Relaxed structures: P4/nmm LaOF(100) on Pm-3m SrTiO3(110)

1 cell of LaOF(100) on 1 of SrTiO3(110), with [010] along [001]; the film is strained by −3.9% and −4.8% in the plane and +4.2% along its normal. The learned potential PET-MAD placed the film on the substrate, for up to three pairs of terminations. DFT then relaxed up to 6 Å on each side of the interface, with the rest of the substrate held and the rest of the film rigid, and the same atoms of each slab alone.

The interface (9 F, 9 La, 30 O, 7 Sr and 7 Ti atoms), relaxed in r2SCAN+rVV10:
62
Lattice="3.902 0 0 0 5.5182 0 0 0 51.2" pbc="T T F"
O 1.954 4.438 6.688
O 0.002 2.602 7.594
Ti 1.952 3.034 7.716
Sr 0.001 0.075 7.77
O 1.952 1.203 9.007
O 1.95 3.964 9.267
Ti 1.953 0.065 10.494
Sr 0.001 2.793 10.54
O 0 5.502 10.502
O 1.951 1.38 11.887
O 1.951 4.139 11.887
Sr 0 0 13.266
O 0 2.759 13.266
Ti 1.951 2.759 13.266
O 1.951 1.38 14.646
O 1.951 4.139 14.646
O 0 0 16.025
Ti 1.951 0 16.025
Sr 0 2.759 16.025
O 1.951 1.38 17.405
O 1.951 4.139 17.405
Sr 0 0 18.784
O 0 2.759 18.784
Ti 1.951 2.759 18.784
O 1.957 4.183 20.07
O 1.955 1.427 20.276
Sr 3.892 2.773 21.404
O 0.013 5.486 21.515
Ti 1.908 0.017 21.601
O 1.95 3.791 22.613
O 1.962 0.963 23.236
Ti 1.938 2.809 24.083
O 0.008 2.529 24.241
Sr 0.003 0 24.784
O 1.958 4.132 25.317
O 0.006 5.313 27.418
F 0.006 2.523 27.739
La 1.956 4.026 27.716
La 0.006 0.975 29.656
O 1.957 5.237 29.707
F 1.957 2.535 29.787
F 0.006 2.517 31.826
La 1.957 4.091 31.849
O 0.006 5.358 31.821
La 0.005 0.993 33.943
F 1.957 2.571 33.946
O 1.958 5.258 33.944
F 0.007 2.536 36.06
La 1.957 4.114 36.061
O 0.005 5.368 36.061
La 0.005 0.993 38.174
F 1.957 2.571 38.176
O 1.958 5.258 38.175
F 0.007 2.53 40.294
La 1.956 4.105 40.274
O 0.005 5.368 40.295
F 1.958 2.561 42.392
O 1.957 5.219 42.42
La 0.005 0.985 42.456
F 0.007 2.534 44.407
La 1.957 4.089 44.429
O 0.004 5.272 44.513

The strained slab of P4/nmm LaOF(100) alone (9 F, 9 La and 9 O atoms), relaxed in r2SCAN+rVV10:
27
Lattice="3.902 0 0 0 5.5182 0 0 0 30.24" pbc="T T F"
F 0.007 2.494 6.739
O 0.007 5.221 6.681
La 1.958 4.045 6.781
La 0.007 0.953 8.716
F 1.958 2.52 8.793
O 1.958 5.184 8.768
F 0.007 2.495 10.886
La 1.958 4.062 10.91
O 0.007 5.333 10.885
La 0.006 0.963 13.004
F 1.958 2.541 13.006
O 1.959 5.228 13.004
F 0.007 2.506 15.12
La 1.957 4.084 15.122
O 0.006 5.338 15.121
La 0.006 0.963 17.235
F 1.958 2.541 17.237
O 1.959 5.228 17.235
La 1.957 4.075 19.335
F 0.008 2.5 19.354
O 0.006 5.338 19.356
La 0.006 0.955 21.517
F 1.959 2.531 21.453
O 1.957 5.189 21.48
F 0.008 2.503 23.467
La 1.958 4.059 23.49
O 0.005 5.242 23.573
